Relaxed crystal structures

ZrV2O5 (Cc), relaxed in r2SCAN+U:
{"group": "Cc", "cell": {"a": 10.547, "b": 5.191, "c": 7.161, "beta": 112.14}, "sites": [["V", "4a", 0, 0.0043, 0], ["Zr", "4a", 0.1387, 0.5027, 0.2305], ["V", "4a", 0.8729, 0.4978, 0.7793], ["O", "4a", 0.1896, 0.8511, 0.6531], ["O", "4a", 0.8213, 0.1545, 0.3507], ["O", "4a", 0.0761, 0.342, 0.4432], ["O", "4a", 0.9187, 0.6505, 0.5527], ["O", "4a", 1.0028, 0.8156, 0.2513]]}

VO2 (Cmcm), relaxed in r2SCAN+U:
{"group": "Cmcm", "cell": {"a": 5.608, "b": 8.315, "c": 6.115}, "sites": [["V", "4a", 0, 0, 0], ["V", "4c", 0, 0.3562, 0.25], ["O", "8f", 0, 0.2366, 0.0333], ["O", "8g", 0.2641, 0.477, 0.25]]}

VO2 (Cmcm), relaxed in HSE06:
{"group": "Cmcm", "cell": {"a": 5.577, "b": 8.349, "c": 6.129}, "sites": [["V", "4a", 0, 0, 0], ["V", "4c", 0, 0.3544, 0.25], ["O", "8f", 0, 0.2362, 0.0369], ["O", "8g", 0.2355, 0.9738, 0.25]]}

MgZrO3 (R3c), relaxed in r2SCAN+U:
{"group": "R3c", "cell": {"a": 5.288, "c": 14.238}, "sites": [["Zr", "6a", 0, 0, 0], ["Mg", "6a", 0, 0, 0.2881], ["O", "18b", 0.0326, 0.3642, 0.0606]]}
